Relaxed structures: 4H SiC(11-20) on P4/mmm TlAlF4(001)

1 cell of SiC(11-20) on 4 of TlAlF4(001), with [1-100] along [110]; the film is strained by +1.8% and −3.8% in the plane and +0.9% along its normal. The learned potential PET-MAD placed the film on the substrate, for up to three pairs of terminations. DFT then relaxed up to 6 Å on each side of the interface, with the rest of the substrate held and the rest of the film rigid, and the same atoms of each slab alone.

The interface (12 Al, 48 C, 48 F, 48 Si and 12 Tl atoms), relaxed in r2SCAN+rVV10:
168
Lattice="3.623 3.623 0 -7.2459 7.2459 0 0 0 50.4" pbc="T T F"
Tl -3.619 3.625 6.694
Tl -7.242 7.248 6.694
F 1.804 1.823 7.583
F -1.819 5.446 7.583
F 1.816 5.413 7.584
F -1.807 9.037 7.584
Al -1.81 1.812 9.349
F -1.52 3.623 9.347
Al -5.433 5.435 9.349
Al -1.81 5.435 9.348
F 0.002 5.756 9.34
F -5.143 7.246 9.347
Al -5.433 9.058 9.348
F -3.621 9.379 9.34
F 0.002 1.495 9.357
F 1.514 3.623 9.383
F -3.621 5.118 9.357
F -2.109 7.246 9.383
F -1.814 1.827 11.115
F -1.799 5.423 11.115
F -5.437 5.45 11.115
F -5.422 9.046 11.115
Tl 0 0 12.485
Tl -3.623 3.623 12.485
Tl 0 3.623 12.485
Tl -3.623 7.246 12.485
F -1.812 1.812 13.844
F 1.812 1.812 13.844
F -5.434 5.434 13.844
F -1.812 5.434 13.844
Al -1.812 1.812 15.616
F 0 1.812 15.616
Al 1.812 1.812 15.616
F -1.812 3.623 15.616
F 1.812 3.623 15.616
Al -5.434 5.434 15.616
F -3.623 5.434 15.616
Al -1.812 5.434 15.616
F 0 5.434 15.616
F -5.434 7.246 15.616
F -1.811 7.246 15.616
F -3.623 9.057 15.616
F -1.812 1.812 17.388
F 1.812 1.812 17.388
F -5.434 5.434 17.388
F -1.812 5.434 17.388
Tl 0 0 18.748
Tl -3.623 3.623 18.748
Tl 0 3.623 18.748
Tl -3.623 7.246 18.748
F -5.225 5.226 20.132
F -2.023 5.633 20.144
F 1.582 2.006 20.162
F 2.025 5.205 20.152
F -1.551 3.635 21.606
F 0.02 5.676 21.615
F -5.182 7.263 21.644
F -3.599 9.302 21.579
Al -1.801 1.83 21.879
Al -1.79 5.44 21.879
Al -5.408 5.466 21.864
Al -5.399 9.08 21.893
F 1.594 3.653 22.141
F -3.606 5.239 22.134
F -2.036 7.265 22.128
F 0.025 1.641 22.155
F -1.994 2.147 23.61
F -1.514 5.224 23.598
F -5.096 8.87 23.608
F -2.053 9.29 23.602
Tl -0.233 3.361 24.632
Tl -3.28 7.531 24.638
C -1.482 1.555 26.626
C -5.126 5.16 26.625
C -2.087 4.571 26.665
C -4.514 9.39 26.667
Si 1.56 3.494 26.768
Si -3.44 5.741 26.762
Si -2.623 2.897 26.868
Si -2.841 9.927 26.869
Si -0.432 1.654 28.148
Si -1.6 7.73 28.147
C 0.333 3.336 28.168
Si -1.001 4.692 28.161
C -0.261 6.378 28.192
C -3.284 6.966 28.167
C -6.325 7.564 28.193
Si -4.638 8.303 28.161
C -1.463 1.523 29.74
Si 1.399 3.455 29.739
C -2.034 4.563 29.744
C -5.09 5.139 29.739
Si -3.4 5.901 29.741
C -4.508 9.335 29.745
Si -2.798 2.88 29.762
Si -6.446 6.476 29.762
Si -0.42 1.643 31.288
C 0.341 3.33 31.289
Si -0.995 4.689 31.291
C -0.233 6.376 31.297
C -3.279 6.96 31.29
C -6.32 7.534 31.297
Si -1.591 7.719 31.288
Si -4.635 8.296 31.291
C -1.467 1.52 32.841
Si -2.803 2.876 32.842
Si 1.397 3.453 32.841
C -2.039 4.561 32.842
C -5.09 5.143 32.841
Si -3.398 5.903 32.841
Si -6.444 6.481 32.841
C -4.508 9.338 32.842
Si -0.414 1.641 34.391
C 0.345 3.332 34.391
Si -0.991 4.688 34.392
C -0.227 6.373 34.392
C -3.278 6.954 34.391
C -6.319 7.527 34.392
Si -1.587 7.714 34.391
Si -4.632 8.292 34.392
C -1.467 1.52 35.941
Si -2.803 2.876 35.942
Si 1.397 3.453 35.941
C -2.039 4.561 35.942
C -5.09 5.143 35.941
Si -3.398 5.903 35.941
Si -6.444 6.481 35.941
C -4.508 9.338 35.942
Si -0.414 1.641 37.491
C 0.345 3.332 37.491
Si -0.991 4.688 37.492
C -0.227 6.373 37.492
C -3.278 6.954 37.491
C -6.319 7.527 37.492
Si -1.587 7.714 37.491
Si -4.632 8.292 37.492
C -1.472 1.519 39.036
Si -2.8 2.879 39.038
Si 1.393 3.451 39.044
C -2.037 4.566 39.04
C -5.087 5.149 39.035
Si -3.394 5.907 39.044
Si -6.447 6.478 39.038
C -4.511 9.339 39.039
Si -0.417 1.636 40.571
C 0.346 3.329 40.6
Si -0.981 4.695 40.574
C -0.215 6.383 40.588
C -3.274 6.956 40.599
C -6.328 7.515 40.588
Si -1.58 7.718 40.57
Si -4.641 8.282 40.573
C -1.498 1.514 42.147
C -2.048 4.573 42.149
C -5.082 5.176 42.147
C -4.519 9.349 42.148
Si -2.797 2.895 42.172
Si 1.384 3.447 42.193
Si -3.391 5.917 42.193
Si -6.463 6.474 42.17
Si -0.211 1.683 43.454
Si -0.769 4.72 43.475
Si -1.627 7.512 43.453
Si -4.664 8.067 43.472
C -0.273 6.405 43.642
C -6.351 7.575 43.639
C 0.309 3.343 43.714
C -3.286 6.992 43.714

The strained slab of 4H SiC(11-20) alone (48 C and 48 Si atoms), relaxed in r2SCAN+rVV10:
96
Lattice="3.623 3.623 0 -7.2459 7.2459 0 0 0 30.24" pbc="T T F"
C -1.486 1.53 6.547
C -5.107 5.155 6.546
C -2.096 4.585 6.634
C -4.539 9.388 6.634
Si -2.595 2.894 6.787
Si 1.59 3.49 6.821
Si -3.443 5.702 6.821
Si -2.848 9.887 6.787
Si -0.425 1.628 8.076
C 0.319 3.319 8.141
Si -0.992 4.692 8.113
C -0.236 6.369 8.127
C -3.272 6.973 8.141
C -6.323 7.528 8.126
Si -1.582 7.717 8.076
Si -4.646 8.284 8.112
C -1.456 1.504 9.684
Si -2.788 2.868 9.705
Si 1.4 3.439 9.708
C -2.025 4.556 9.7
C -5.081 5.125 9.684
Si -3.392 5.892 9.708
Si -6.445 6.457 9.704
C -4.511 9.317 9.699
Si -0.415 1.628 11.239
C 0.345 3.317 11.249
Si -0.988 4.677 11.247
C -0.223 6.363 11.245
C -3.271 6.947 11.249
C -6.316 7.515 11.244
Si -1.583 7.707 11.239
Si -4.631 8.28 11.247
C -1.462 1.508 12.795
Si -2.799 2.864 12.796
Si 1.401 3.441 12.795
C -2.034 4.549 12.796
C -5.085 5.131 12.795
Si -3.394 5.891 12.795
Si -6.44 6.469 12.795
C -4.503 9.326 12.796
Si -0.41 1.629 14.345
C 0.349 3.32 14.345
Si -0.987 4.676 14.346
C -0.223 6.361 14.346
C -3.274 6.942 14.345
C -6.315 7.514 14.346
Si -1.583 7.702 14.345
Si -4.628 8.28 14.345
C -1.462 1.508 15.895
Si -2.799 2.864 15.896
Si 1.401 3.441 15.895
C -2.034 4.549 15.896
C -5.085 5.131 15.895
Si -3.394 5.891 15.895
Si -6.44 6.469 15.895
C -4.503 9.326 15.896
Si -0.41 1.629 17.445
C 0.349 3.32 17.445
Si -0.987 4.676 17.446
C -0.223 6.361 17.446
C -3.274 6.942 17.445
C -6.315 7.514 17.446
Si -1.583 7.702 17.445
Si -4.628 8.28 17.445
C -1.467 1.507 18.99
Si -2.796 2.867 18.992
Si 1.397 3.439 18.998
C -2.033 4.553 18.994
C -5.083 5.137 18.989
Si -3.39 5.895 18.998
Si -6.442 6.466 18.992
C -4.507 9.327 18.993
Si -0.413 1.624 20.524
Si -0.977 4.683 20.527
C -0.211 6.371 20.542
C -6.324 7.503 20.542
Si -1.576 7.706 20.524
Si -4.636 8.27 20.526
C 0.35 3.317 20.554
C -3.27 6.944 20.553
C -1.494 1.502 22.101
Si -2.793 2.883 22.125
Si 1.388 3.435 22.147
C -2.044 4.561 22.103
C -5.077 5.164 22.101
Si -3.386 5.905 22.146
Si -6.459 6.462 22.124
C -4.515 9.337 22.102
Si -0.207 1.671 23.408
Si -0.765 4.708 23.429
Si -1.623 7.5 23.406
Si -4.66 8.055 23.426
C -0.268 6.393 23.596
C -6.347 7.563 23.593
C 0.313 3.331 23.668
C -3.282 6.979 23.668
